Relaxed structures from a DFT study of RuCp2 adsorbed on Al-terminated RuAl(100) precovered with 5.0 C2H5 per nm²

They can include metastable forms and reference structures, such as a clean host or a free molecule. Learned potentials proposed many of the starting structures, and made any amorphous part.

A slab (Al72C16H40Ru54), relaxed in rev-vdW-DF2 with the first 72 atoms held:
182
Lattice="12.6974 0 0 0 12.6974 0 0 0 27.5" pbc="T T F"
Al 0 0 6
Al 4.233 0 6
Al 8.465 0 6
Al 2.116 2.116 6
Al 6.349 2.116 6
Al 10.581 2.116 6
Al 0 4.233 6
Al 4.233 4.233 6
Al 8.465 4.233 6
Al 2.116 6.349 6
Al 6.349 6.349 6
Al 10.581 6.349 6
Al 0 8.465 6
Al 4.233 8.465 6
Al 8.465 8.465 6
Al 2.116 10.581 6
Al 6.349 10.581 6
Al 10.581 10.581 6
Ru 2.116 0 7.496
Ru 6.349 0 7.496
Ru 10.581 0 7.496
Ru 0 2.116 7.496
Ru 4.233 2.116 7.496
Ru 8.465 2.116 7.496
Ru 2.116 4.233 7.496
Ru 6.349 4.233 7.496
Ru 10.581 4.233 7.496
Ru 0 6.349 7.496
Ru 4.233 6.349 7.496
Ru 8.465 6.349 7.496
Ru 2.116 8.465 7.496
Ru 6.349 8.465 7.496
Ru 10.581 8.465 7.496
Ru 0 10.581 7.496
Ru 4.233 10.581 7.496
Ru 8.465 10.581 7.496
Al 0 0 8.993
Al 4.233 0 8.993
Al 8.465 0 8.993
Al 2.116 2.116 8.993
Al 6.349 2.116 8.993
Al 10.581 2.116 8.993
Al 0 4.233 8.993
Al 4.233 4.233 8.993
Al 8.465 4.233 8.993
Al 2.116 6.349 8.993
Al 6.349 6.349 8.993
Al 10.581 6.349 8.993
Al 0 8.465 8.993
Al 4.233 8.465 8.993
Al 8.465 8.465 8.993
Al 2.116 10.581 8.993
Al 6.349 10.581 8.993
Al 10.581 10.581 8.993
Ru 2.116 0 10.489
Ru 6.349 0 10.489
Ru 10.581 0 10.489
Ru 0 2.116 10.489
Ru 4.233 2.116 10.489
Ru 8.465 2.116 10.489
Ru 2.116 4.233 10.489
Ru 6.349 4.233 10.489
Ru 10.581 4.233 10.489
Ru 0 6.349 10.489
Ru 4.233 6.349 10.489
Ru 8.465 6.349 10.489
Ru 2.116 8.465 10.489
Ru 6.349 8.465 10.489
Ru 10.581 8.465 10.489
Ru 0 10.581 10.489
Ru 4.233 10.581 10.489
Ru 8.465 10.581 10.489
Al 4.236 0.012 11.957
Al 2.125 2.121 11.957
Al 6.346 2.124 11.986
Al 10.581 2.106 11.961
Al 0.001 4.229 11.983
Al 4.231 4.235 11.983
Al 8.449 4.228 11.961
Al 2.128 6.346 11.96
Al 6.345 6.341 11.982
Al 10.585 6.361 11.957
Al 4.233 8.455 11.962
Al 8.473 8.47 11.957
Al 12.694 8.473 11.986
Al 2.1 10.577 11.961
Al 6.35 10.578 11.983
Al 10.58 10.584 11.983
Al 8.477 12.695 11.96
Al 12.694 12.689 11.982
Ru 0.002 2.116 13.52
Ru 8.435 2.115 13.489
Ru 4.274 2.156 13.526
Ru 2.105 4.236 13.499
Ru 10.602 4.233 13.498
Ru 0.004 6.342 13.511
Ru 4.28 6.317 13.528
Ru 8.439 6.345 13.472
Ru 2.087 8.464 13.489
Ru 6.351 8.464 13.52
Ru 10.622 8.505 13.527
Ru 4.254 10.582 13.498
Ru 8.453 10.585 13.499
Ru 2.09 12.693 13.471
Ru 6.352 12.69 13.511
Ru 10.628 12.666 13.528
Ru 6.304 4.234 13.58
Ru 12.653 10.583 13.581
Al 4.215 0.019 14.727
Al 8.488 0.003 14.748
Al 2.139 2.116 14.735
Al 10.561 2.1 14.742
Al 8.462 4.231 14.744
Al 2.139 6.351 14.748
Al 10.563 6.367 14.727
Al 4.213 8.449 14.741
Al 8.488 8.464 14.735
Al 2.113 10.58 14.744
Al 0.031 0.016 15.078
Al 6.358 2.095 15.069
Al 0.007 4.227 15.051
Al 4.182 4.245 15.08
Al 6.38 6.365 15.078
Al 0.009 8.443 15.069
Al 6.356 10.575 15.051
Al 10.531 10.594 15.08
H 2.17 5.838 16.934
H 8.519 12.187 16.935
C 0.262 0.216 17.083
H 1.967 1.619 17.062
C 6.473 1.98 17.078
H 10.928 2.678 17.123
C 12.574 4.142 17.068
C 3.826 4.383 17.073
C 6.611 6.563 17.083
H 8.315 7.966 17.063
C 0.124 8.329 17.078
H 4.58 9.026 17.119
C 6.226 10.489 17.068
C 10.175 10.732 17.074
H 7.651 3.819 17.331
H 1.299 10.169 17.336
H 10.09 0.195 17.411
H 6.569 0.915 17.36
H 12.202 0.934 17.441
H 0.697 3.505 17.447
H 3.23 3.499 17.37
H 10.42 4.345 17.424
H 8.773 6.281 17.362
H 3.741 6.544 17.41
H 0.22 7.264 17.359
H 5.853 7.281 17.442
H 9.58 9.848 17.371
H 7.047 9.854 17.446
H 4.073 10.692 17.428
H 2.425 12.631 17.362
H 5.507 2.304 17.5
H 8.597 2.324 17.465
H 0.066 5.144 17.49
C 3.106 5.651 17.521
H 2.247 8.674 17.464
H 11.855 8.653 17.5
H 6.414 11.492 17.491
C 9.456 12 17.521
C 1.635 0.679 17.566
C 11.241 3.631 17.61
H 4.773 4.298 17.63
H 6.366 5.608 17.577
C 7.984 7.026 17.566
C 4.893 9.977 17.61
H 11.122 10.648 17.63
H 0.017 11.958 17.577
C 7.62 2.774 17.706
C 1.27 9.123 17.707
H 1.667 0.91 18.645
H 2.752 5.621 18.566
H 8.016 7.257 18.645
H 9.101 11.97 18.567
H 11.254 3.415 18.693
H 4.908 9.755 18.692
H 7.56 2.847 18.806
H 1.211 9.192 18.808

A slab (Al72C16H40Ru54), relaxed in rev-vdW-DF2 with the first 72 atoms held:
182
Lattice="12.6974 0 0 0 12.6974 0 0 0 27.5" pbc="T T F"
Al 0 0 6
Al 4.233 0 6
Al 8.465 0 6
Al 2.116 2.116 6
Al 6.349 2.116 6
Al 10.581 2.116 6
Al 0 4.233 6
Al 4.233 4.233 6
Al 8.465 4.233 6
Al 2.116 6.349 6
Al 6.349 6.349 6
Al 10.581 6.349 6
Al 0 8.465 6
Al 4.233 8.465 6
Al 8.465 8.465 6
Al 2.116 10.581 6
Al 6.349 10.581 6
Al 10.581 10.581 6
Ru 2.116 0 7.496
Ru 6.349 0 7.496
Ru 10.581 0 7.496
Ru 0 2.116 7.496
Ru 4.233 2.116 7.496
Ru 8.465 2.116 7.496
Ru 2.116 4.233 7.496
Ru 6.349 4.233 7.496
Ru 10.581 4.233 7.496
Ru 0 6.349 7.496
Ru 4.233 6.349 7.496
Ru 8.465 6.349 7.496
Ru 2.116 8.465 7.496
Ru 6.349 8.465 7.496
Ru 10.581 8.465 7.496
Ru 0 10.581 7.496
Ru 4.233 10.581 7.496
Ru 8.465 10.581 7.496
Al 0 0 8.993
Al 4.233 0 8.993
Al 8.465 0 8.993
Al 2.116 2.116 8.993
Al 6.349 2.116 8.993
Al 10.581 2.116 8.993
Al 0 4.233 8.993
Al 4.233 4.233 8.993
Al 8.465 4.233 8.993
Al 2.116 6.349 8.993
Al 6.349 6.349 8.993
Al 10.581 6.349 8.993
Al 0 8.465 8.993
Al 4.233 8.465 8.993
Al 8.465 8.465 8.993
Al 2.116 10.581 8.993
Al 6.349 10.581 8.993
Al 10.581 10.581 8.993
Ru 2.116 0 10.489
Ru 6.349 0 10.489
Ru 10.581 0 10.489
Ru 0 2.116 10.489
Ru 4.233 2.116 10.489
Ru 8.465 2.116 10.489
Ru 2.116 4.233 10.489
Ru 6.349 4.233 10.489
Ru 10.581 4.233 10.489
Ru 0 6.349 10.489
Ru 4.233 6.349 10.489
Ru 8.465 6.349 10.489
Ru 2.116 8.465 10.489
Ru 6.349 8.465 10.489
Ru 10.581 8.465 10.489
Ru 0 10.581 10.489
Ru 4.233 10.581 10.489
Ru 8.465 10.581 10.489
Al 4.236 0.015 11.963
Al 2.132 2.12 11.96
Al 6.342 2.123 11.987
Al 10.583 2.106 11.954
Al 0.002 4.235 11.983
Al 4.228 4.228 11.985
Al 8.447 4.233 11.96
Al 2.124 6.342 11.959
Al 6.349 6.339 11.982
Al 10.585 6.364 11.963
Al 4.234 8.454 11.954
Al 8.481 8.469 11.96
Al 12.691 8.472 11.987
Al 2.098 10.582 11.96
Al 6.351 10.584 11.983
Al 10.577 10.577 11.985
Al 0 12.688 11.982
Al 8.472 12.691 11.959
Ru 2.094 -0.001 13.483
Ru 0.007 2.119 13.505
Ru 8.436 2.116 13.476
Ru 4.278 2.156 13.544
Ru 2.101 4.232 13.508
Ru 10.599 4.234 13.492
Ru 0.001 6.344 13.522
Ru 4.277 6.313 13.517
Ru 8.443 6.348 13.483
Ru 2.088 8.464 13.476
Ru 6.356 8.468 13.505
Ru 10.627 8.505 13.543
Ru 4.251 10.582 13.492
Ru 8.45 10.581 13.508
Ru 6.349 12.693 13.522
Ru 10.625 12.662 13.517
Ru 6.305 4.235 13.58
Ru 12.653 10.584 13.58
Al 4.216 0.017 14.746
Al 8.486 0.004 14.743
Al 2.138 2.116 14.746
Al 10.565 2.098 14.716
Al 8.462 4.233 14.741
Al 2.138 6.353 14.743
Al 10.565 6.366 14.746
Al 4.216 8.446 14.716
Al 8.487 8.464 14.746
Al 2.114 10.581 14.741
Al 0.026 0.022 15.065
Al 6.374 2.099 15.075
Al 4.184 4.249 15.083
Al 12.689 4.226 15.051
Al 6.375 6.371 15.065
Al 0.026 8.448 15.074
Al 6.34 10.574 15.051
Al 10.533 10.597 15.083
H 2.216 5.888 16.938
H 8.565 12.237 16.937
H 1.749 1.884 17.002
H 8.097 8.234 17.003
C 0.212 0.307 17.067
C 6.612 2.042 17.083
C 12.447 4.235 17.063
C 3.849 4.406 17.08
H 11.21 6.059 17.134
C 6.561 6.657 17.067
C 0.265 8.391 17.083
C 6.098 10.584 17.063
C 10.197 10.755 17.079
H 4.861 12.408 17.132
H 7.718 3.94 17.227
H 1.373 10.288 17.225
H 8.743 2.487 17.326
H 10.289 4.54 17.291
H 2.395 8.835 17.326
H 3.941 10.89 17.29
H 10.141 0.223 17.407
H 2.388 0.26 17.361
H 6.773 0.994 17.393
H 12.079 0.966 17.384
H 12.346 3.187 17.398
H 3.244 3.532 17.388
H 3.793 6.571 17.406
H 8.736 6.61 17.362
H 0.425 7.343 17.392
H 5.73 7.315 17.384
H 5.997 9.536 17.399
H 9.592 9.881 17.387
C 1.527 0.926 17.535
C 3.149 5.687 17.524
C 7.875 7.275 17.535
C 9.497 12.036 17.524
H 5.664 2.345 17.56
C 7.761 2.9 17.619
H 4.799 4.312 17.629
H 0.664 4.608 17.554
C 11.239 5.03 17.563
H 6.4 5.707 17.605
H 12.013 8.694 17.559
C 1.413 9.248 17.618
H 11.147 10.661 17.629
H 7.012 10.957 17.554
C 4.89 11.38 17.562
H 0.052 12.055 17.605
H 1.531 1.207 18.603
H 2.8 5.668 18.573
H 7.879 7.556 18.603
H 9.147 12.017 18.572
H 7.77 2.997 18.719
H 11.226 5.176 18.658
H 1.422 9.346 18.719
H 4.878 11.528 18.657

A slab (Al72C16H40Ru54), relaxed in rev-vdW-DF2 with the first 72 atoms held:
182
Lattice="12.6974 0 0 0 12.6974 0 0 0 27.5" pbc="T T F"
Al 0 0 6
Al 4.233 0 6
Al 8.465 0 6
Al 2.116 2.116 6
Al 6.349 2.116 6
Al 10.581 2.116 6
Al 0 4.233 6
Al 4.233 4.233 6
Al 8.465 4.233 6
Al 2.116 6.349 6
Al 6.349 6.349 6
Al 10.581 6.349 6
Al 0 8.465 6
Al 4.233 8.465 6
Al 8.465 8.465 6
Al 2.116 10.581 6
Al 6.349 10.581 6
Al 10.581 10.581 6
Ru 2.116 0 7.496
Ru 6.349 0 7.496
Ru 10.581 0 7.496
Ru 0 2.116 7.496
Ru 4.233 2.116 7.496
Ru 8.465 2.116 7.496
Ru 2.116 4.233 7.496
Ru 6.349 4.233 7.496
Ru 10.581 4.233 7.496
Ru 0 6.349 7.496
Ru 4.233 6.349 7.496
Ru 8.465 6.349 7.496
Ru 2.116 8.465 7.496
Ru 6.349 8.465 7.496
Ru 10.581 8.465 7.496
Ru 0 10.581 7.496
Ru 4.233 10.581 7.496
Ru 8.465 10.581 7.496
Al 0 0 8.993
Al 4.233 0 8.993
Al 8.465 0 8.993
Al 2.116 2.116 8.993
Al 6.349 2.116 8.993
Al 10.581 2.116 8.993
Al 0 4.233 8.993
Al 4.233 4.233 8.993
Al 8.465 4.233 8.993
Al 2.116 6.349 8.993
Al 6.349 6.349 8.993
Al 10.581 6.349 8.993
Al 0 8.465 8.993
Al 4.233 8.465 8.993
Al 8.465 8.465 8.993
Al 2.116 10.581 8.993
Al 6.349 10.581 8.993
Al 10.581 10.581 8.993
Ru 2.116 0 10.489
Ru 6.349 0 10.489
Ru 10.581 0 10.489
Ru 0 2.116 10.489
Ru 4.233 2.116 10.489
Ru 8.465 2.116 10.489
Ru 2.116 4.233 10.489
Ru 6.349 4.233 10.489
Ru 10.581 4.233 10.489
Ru 0 6.349 10.489
Ru 4.233 6.349 10.489
Ru 8.465 6.349 10.489
Ru 2.116 8.465 10.489
Ru 6.349 8.465 10.489
Ru 10.581 8.465 10.489
Ru 0 10.581 10.489
Ru 4.233 10.581 10.489
Ru 8.465 10.581 10.489
Al 4.232 4.235 11.947
Al 8.46 0.004 11.955
Al 12.696 -0.001 11.954
Al 2.118 2.115 11.977
Al 6.347 2.112 11.983
Al 10.581 2.118 11.967
Al 8.47 4.23 11.953
Al 12.694 4.236 11.956
Al 2.108 6.356 11.999
Al 6.347 6.355 11.988
Al 10.583 6.352 11.986
Al 0.009 8.462 11.963
Al 4.227 8.472 11.964
Al 8.46 8.462 11.953
Al 2.123 10.575 12.004
Al 6.345 10.585 12.001
Al 10.589 10.576 11.98
Al 4.237 12.685 11.959
Ru 2.117 0.006 13.5
Ru 6.354 0.006 13.526
Ru 0.03 2.116 13.51
Ru 4.231 2.112 13.485
Ru 8.435 2.114 13.514
Ru 2.112 4.225 13.494
Ru 6.355 4.238 13.487
Ru 10.578 4.262 13.514
Ru 8.46 6.343 13.505
Ru 12.691 6.346 13.527
Ru 4.229 6.353 13.496
Ru 2.121 8.465 13.539
Ru 6.344 8.463 13.511
Ru 10.581 8.463 13.497
Ru 0.001 10.584 13.508
Ru 4.238 10.578 13.537
Ru 8.48 10.587 13.489
Ru 10.575 12.669 13.508
Al 10.581 2.116 14.727
Al 4.234 4.234 14.714
Al 8.462 8.468 14.729
Al 4.237 0.002 14.753
Al 0.002 4.232 14.762
Al 8.457 4.232 14.761
Al 0.001 8.466 14.757
Al 4.237 8.46 14.784
Al 8.464 12.695 14.774
Al 12.696 12.696 14.753
Al 2.153 2.118 15.045
Al 6.307 2.137 15.034
Al 2.121 6.322 15.04
Al 6.34 6.345 15.034
Al 10.587 10.548 15.042
Al 6.386 10.579 15.033
Al 10.568 6.379 15.056
Al 2.103 10.599 15.053
H 8.37 12.136 16.914
C 6.214 2.439 17.031
C 2.041 6.116 17.044
C 6.124 6.264 17.044
C 6.822 10.565 17.017
C 1.98 10.908 17.046
C 2.257 2.166 17.059
C 10.395 6.436 17.066
H 4.442 7.693 17.058
C 10.714 10.498 17.058
H 5.449 3.224 17.19
H 7.948 3.771 17.203
H 1.427 5.215 17.236
H 7.466 9.677 17.177
H 1.488 11.893 17.153
H 2.905 3.023 17.33
H 5.632 5.297 17.256
H 9.32 6.59 17.285
H 11.456 9.713 17.304
H 12.087 12.177 17.311
H 2.808 1.27 17.405
H 3.043 5.857 17.433
H 10.895 7.35 17.436
H 0.508 7.646 17.393
H 4.001 11.666 17.424
H 5.795 1.554 17.543
H 0.35 3.159 17.49
H 10.434 4.283 17.506
H 7.113 6.195 17.534
H 9.763 10.135 17.489
H 1.274 10.186 17.495
H 0.283 1.403 17.634
H 8.292 2.089 17.642
H 5.913 10.384 17.61
C 7.52 11.799 17.565
H 10.396 12.609 17.588
H 6.835 12.651 17.645
C 7.517 2.872 17.699
H 11.996 5.097 17.71
C 5.321 7.394 17.683
C 11.135 11.802 17.732
C 0.931 2.277 17.813
C 10.908 5.222 17.844
C 1.472 7.302 17.822
H 2.154 8.165 17.793
H 5.928 8.296 17.818
H 3.789 9.959 17.831
C 3.28 10.936 17.845
H 7.994 11.646 18.551
H 4.887 7.13 18.663
H 7.4 3.153 18.76
H 11.306 11.701 18.818
H 1.06 2.367 18.905
H 10.731 5.299 18.931
H 1.272 7.074 18.884
H 3.131 11.216 18.903

A slab (Al72C16H40Ru54), relaxed in rev-vdW-DF2 with the first 72 atoms held:
182
Lattice="12.6974 0 0 0 12.6974 0 0 0 27.5" pbc="T T F"
Al 0 0 6
Al 4.233 0 6
Al 8.465 0 6
Al 2.116 2.116 6
Al 6.349 2.116 6
Al 10.581 2.116 6
Al 0 4.233 6
Al 4.233 4.233 6
Al 8.465 4.233 6
Al 2.116 6.349 6
Al 6.349 6.349 6
Al 10.581 6.349 6
Al 0 8.465 6
Al 4.233 8.465 6
Al 8.465 8.465 6
Al 2.116 10.581 6
Al 6.349 10.581 6
Al 10.581 10.581 6
Ru 2.116 0 7.496
Ru 6.349 0 7.496
Ru 10.581 0 7.496
Ru 0 2.116 7.496
Ru 4.233 2.116 7.496
Ru 8.465 2.116 7.496
Ru 2.116 4.233 7.496
Ru 6.349 4.233 7.496
Ru 10.581 4.233 7.496
Ru 0 6.349 7.496
Ru 4.233 6.349 7.496
Ru 8.465 6.349 7.496
Ru 2.116 8.465 7.496
Ru 6.349 8.465 7.496
Ru 10.581 8.465 7.496
Ru 0 10.581 7.496
Ru 4.233 10.581 7.496
Ru 8.465 10.581 7.496
Al 0 0 8.993
Al 4.233 0 8.993
Al 8.465 0 8.993
Al 2.116 2.116 8.993
Al 6.349 2.116 8.993
Al 10.581 2.116 8.993
Al 0 4.233 8.993
Al 4.233 4.233 8.993
Al 8.465 4.233 8.993
Al 2.116 6.349 8.993
Al 6.349 6.349 8.993
Al 10.581 6.349 8.993
Al 0 8.465 8.993
Al 4.233 8.465 8.993
Al 8.465 8.465 8.993
Al 2.116 10.581 8.993
Al 6.349 10.581 8.993
Al 10.581 10.581 8.993
Ru 2.116 0 10.489
Ru 6.349 0 10.489
Ru 10.581 0 10.489
Ru 0 2.116 10.489
Ru 4.233 2.116 10.489
Ru 8.465 2.116 10.489
Ru 2.116 4.233 10.489
Ru 6.349 4.233 10.489
Ru 10.581 4.233 10.489
Ru 0 6.349 10.489
Ru 4.233 6.349 10.489
Ru 8.465 6.349 10.489
Ru 2.116 8.465 10.489
Ru 6.349 8.465 10.489
Ru 10.581 8.465 10.489
Ru 0 10.581 10.489
Ru 4.233 10.581 10.489
Ru 8.465 10.581 10.489
Al 4.237 0.01 11.956
Al 2.125 2.122 11.951
Al 6.347 2.123 11.985
Al 10.578 2.11 11.961
Al 4.235 4.234 11.981
Al 8.452 4.23 11.963
Al 12.695 4.233 11.984
Al 6.346 6.339 11.986
Al 2.125 6.351 11.959
Al 10.585 6.361 11.964
Al 4.233 8.454 11.962
Al 8.475 8.467 11.958
Al 12.695 8.471 11.988
Al 2.1 10.577 11.961
Al 6.348 10.577 11.982
Al 10.579 10.585 11.984
Al 8.477 12.696 11.959
Al 12.693 12.686 11.979
Ru 8.437 2.115 13.488
Ru 12.695 2.112 13.505
Ru 4.275 2.151 13.523
Ru 2.107 4.238 13.488
Ru 10.605 4.236 13.51
Ru 0.003 6.344 13.524
Ru 4.274 6.316 13.528
Ru 8.442 6.344 13.48
Ru 2.088 8.467 13.492
Ru 6.35 8.462 13.52
Ru 10.623 8.506 13.529
Ru 4.253 10.581 13.498
Ru 8.449 10.584 13.496
Ru 2.092 12.696 13.467
Ru 6.352 12.688 13.513
Ru 10.63 12.668 13.53
Ru 6.307 4.23 13.578
Ru 12.652 10.585 13.579
Al 4.214 0.016 14.728
Al 8.488 0.003 14.745
Al 2.134 2.119 14.715
Al 10.563 2.101 14.746
Al 8.463 4.23 14.748
Al 2.136 6.351 14.75
Al 4.214 8.448 14.745
Al 8.488 8.464 14.735
Al 2.115 10.582 14.744
Al 10.567 6.371 14.751
Al 0.016 4.22 15.045
Al 0.036 0.014 15.072
Al 6.362 2.092 15.067
Al 4.184 4.237 15.072
Al 6.37 6.358 15.075
Al 0.012 8.459 15.07
Al 6.349 10.57 15.053
Al 10.524 10.594 15.078
H 2.154 5.767 16.935
H 8.499 12.207 16.932
C 0.342 0.068 17.075
C 6.495 1.965 17.076
H 11.082 2.471 17.088
C 12.657 4.008 17.058
C 3.812 4.323 17.065
C 6.562 6.519 17.084
H 11.332 6.541 17.056
H 8.271 7.909 17.09
C 0.047 8.23 17.079
H 4.576 8.956 17.078
C 6.205 10.45 17.069
C 10.121 10.721 17.066
H 1.611 10.965 17.167
H 6.597 0.898 17.347
H 0.81 3.36 17.347
H 3.214 3.427 17.325
H 7.664 3.808 17.342
H 0.991 7.718 17.342
H 9.468 9.867 17.324
H 2.51 12.498 17.27
H 10.08 0.193 17.401
H 0.426 1.124 17.387
H 8.622 2.318 17.439
H 8.715 6.223 17.389
H 3.712 6.475 17.446
H 5.798 7.227 17.447
H 7.04 9.828 17.44
H 5.532 2.282 17.51
H 10.508 4.107 17.47
C 3.081 5.576 17.531
H 4.054 10.605 17.453
H 6.366 11.45 17.509
C 9.434 12.006 17.516
C 11.36 3.421 17.607
H 4.75 4.225 17.633
H 0.152 4.973 17.555
H 6.312 5.553 17.551
C 7.928 6.971 17.588
H 10.641 8.068 17.646
H 0.108 9.219 17.567
C 4.883 9.896 17.599
C 1.57 12.003 17.572
H 12.146 12.378 17.59
C 7.645 2.757 17.7
C 11.555 7.459 17.65
H 11.043 10.574 17.653
H 2.715 5.523 18.572
H 9.081 11.984 18.563
H 11.408 3.155 18.678
H 11.709 7.098 18.683
H 7.951 7.196 18.669
H 4.912 9.631 18.67
H 1.606 11.886 18.67
H 7.6 2.813 18.802

A slab (Al72C26H50Ru55), relaxed in rev-vdW-DF2 with the first 72 atoms held:
203
Lattice="12.6974 0 0 0 12.6974 0 0 0 30" pbc="T T F"
Al 0 0 6
Al 4.233 0 6
Al 8.465 0 6
Al 2.116 2.116 6
Al 6.349 2.116 6
Al 10.581 2.116 6
Al 0 4.233 6
Al 4.233 4.233 6
Al 8.465 4.233 6
Al 2.116 6.349 6
Al 6.349 6.349 6
Al 10.581 6.349 6
Al 0 8.465 6
Al 4.233 8.465 6
Al 8.465 8.465 6
Al 2.116 10.581 6
Al 6.349 10.581 6
Al 10.581 10.581 6
Ru 2.116 0 7.496
Ru 6.349 0 7.496
Ru 10.581 0 7.496
Ru 0 2.116 7.496
Ru 4.233 2.116 7.496
Ru 8.465 2.116 7.496
Ru 2.116 4.233 7.496
Ru 6.349 4.233 7.496
Ru 10.581 4.233 7.496
Ru 0 6.349 7.496
Ru 4.233 6.349 7.496
Ru 8.465 6.349 7.496
Ru 2.116 8.465 7.496
Ru 6.349 8.465 7.496
Ru 10.581 8.465 7.496
Ru 0 10.581 7.496
Ru 4.233 10.581 7.496
Ru 8.465 10.581 7.496
Al 0 0 8.993
Al 4.233 0 8.993
Al 8.465 0 8.993
Al 2.116 2.116 8.993
Al 6.349 2.116 8.993
Al 10.581 2.116 8.993
Al 0 4.233 8.993
Al 4.233 4.233 8.993
Al 8.465 4.233 8.993
Al 2.116 6.349 8.993
Al 6.349 6.349 8.993
Al 10.581 6.349 8.993
Al 0 8.465 8.993
Al 4.233 8.465 8.993
Al 8.465 8.465 8.993
Al 2.116 10.581 8.993
Al 6.349 10.581 8.993
Al 10.581 10.581 8.993
Ru 2.116 0 10.489
Ru 6.349 0 10.489
Ru 10.581 0 10.489
Ru 0 2.116 10.489
Ru 4.233 2.116 10.489
Ru 8.465 2.116 10.489
Ru 2.116 4.233 10.489
Ru 6.349 4.233 10.489
Ru 10.581 4.233 10.489
Ru 0 6.349 10.489
Ru 4.233 6.349 10.489
Ru 8.465 6.349 10.489
Ru 2.116 8.465 10.489
Ru 6.349 8.465 10.489
Ru 10.581 8.465 10.489
Ru 0 10.581 10.489
Ru 4.233 10.581 10.489
Ru 8.465 10.581 10.489
Al 4.236 0.016 11.963
Al 2.131 2.12 11.961
Al 6.341 2.124 11.988
Al 10.582 2.104 11.954
Al 0.004 4.235 11.982
Al 4.23 4.229 11.985
Al 8.446 4.233 11.96
Al 2.125 6.342 11.959
Al 6.349 6.339 11.983
Al 10.584 6.364 11.962
Al 4.234 8.453 11.954
Al 8.48 8.469 11.96
Al 12.691 8.473 11.986
Al 2.098 10.582 11.959
Al 6.351 10.584 11.982
Al 10.576 10.577 11.986
Al 0 12.688 11.983
Al 8.473 12.69 11.959
Ru 2.094 0 13.483
Ru 0.006 2.119 13.505
Ru 8.435 2.115 13.477
Ru 4.276 2.155 13.543
Ru 2.104 4.232 13.509
Ru 10.599 4.233 13.489
Ru 0.001 6.346 13.518
Ru 4.278 6.313 13.52
Ru 8.443 6.348 13.484
Ru 2.088 8.464 13.476
Ru 6.355 8.468 13.504
Ru 10.627 8.503 13.542
Ru 4.249 10.582 13.49
Ru 8.448 10.581 13.51
Ru 6.349 12.691 13.521
Ru 10.625 12.661 13.519
Ru 6.306 4.235 13.583
Ru 12.654 10.583 13.58
Al 4.215 0.017 14.746
Al 8.486 0.003 14.745
Al 2.137 2.116 14.75
Al 10.565 2.097 14.717
Al 8.464 4.232 14.741
Al 2.137 6.352 14.742
Al 10.566 6.365 14.745
Al 4.216 8.447 14.716
Al 8.487 8.465 14.746
Al 2.114 10.581 14.741
Al 12.691 4.23 15.042
Al 0.027 0.021 15.067
Al 6.369 2.096 15.074
Al 4.189 4.247 15.086
Al 6.378 6.373 15.068
Al 0.026 8.446 15.075
Al 6.335 10.574 15.053
Al 10.535 10.593 15.082
H 2.228 5.864 16.95
H 8.555 12.19 16.935
H 1.7 1.931 17.005
C 12.438 4.257 17.05
H 8.021 8.336 16.964
C 0.205 0.311 17.067
C 6.599 2.011 17.082
C 3.878 4.401 17.087
H 11.215 6.09 17.105
C 6.581 6.674 17.069
C 0.262 8.383 17.085
C 6.069 10.584 17.063
C 10.212 10.737 17.08
H 4.846 12.42 17.118
H 1.361 10.285 17.233
H 8.725 2.485 17.268
H 7.671 3.917 17.305
H 10.278 4.578 17.252
H 8.764 6.754 17.32
H 2.389 8.836 17.342
H 3.913 10.911 17.286
H 10.116 0.198 17.429
H 2.377 0.328 17.392
H 12.051 0.943 17.382
H 6.762 0.957 17.372
H 12.332 3.21 17.386
H 3.297 3.515 17.406
H 3.793 6.563 17.431
H 0.43 7.334 17.39
H 5.723 7.286 17.403
H 5.947 9.536 17.395
H 9.636 9.847 17.395
C 1.495 0.971 17.544
H 0.652 4.628 17.547
C 11.23 5.061 17.536
C 3.16 5.67 17.539
C 7.867 7.369 17.506
C 9.485 12 17.529
H 5.651 2.304 17.566
C 7.748 2.857 17.631
H 4.841 4.329 17.619
H 6.485 5.718 17.613
H 12.007 8.676 17.561
C 1.403 9.245 17.627
H 11.171 10.671 17.62
H 6.983 10.94 17.568
C 4.867 11.394 17.555
H 0.071 12.057 17.608
H 1.472 1.262 18.61
H 11.2 5.199 18.63
H 2.807 5.638 18.586
H 7.879 7.66 18.572
H 4.855 11.551 18.648
H 9.127 11.964 18.574
H 10.563 2.363 18.735
H 7.81 2.879 18.733
H 1.404 9.344 18.727
H 8.583 5.327 19.409
C 10.776 2.259 19.796
H 12.663 3.459 20.047
H 9.095 0.948 20.521
C 11.884 2.844 20.493
C 8.784 5.212 20.47
C 9.997 1.514 20.741
H 10.646 6.442 20.775
H 7.091 3.898 21.16
C 9.876 5.797 21.192
Ru 10.012 3.619 21.321
C 7.995 4.453 21.397
C 11.787 2.464 21.872
C 10.622 1.642 22.025
C 9.764 5.398 22.565
H 12.48 2.742 22.661
C 8.601 4.568 22.691
H 10.278 1.188 22.951
H 10.435 5.684 23.37
H 8.238 4.113 23.609
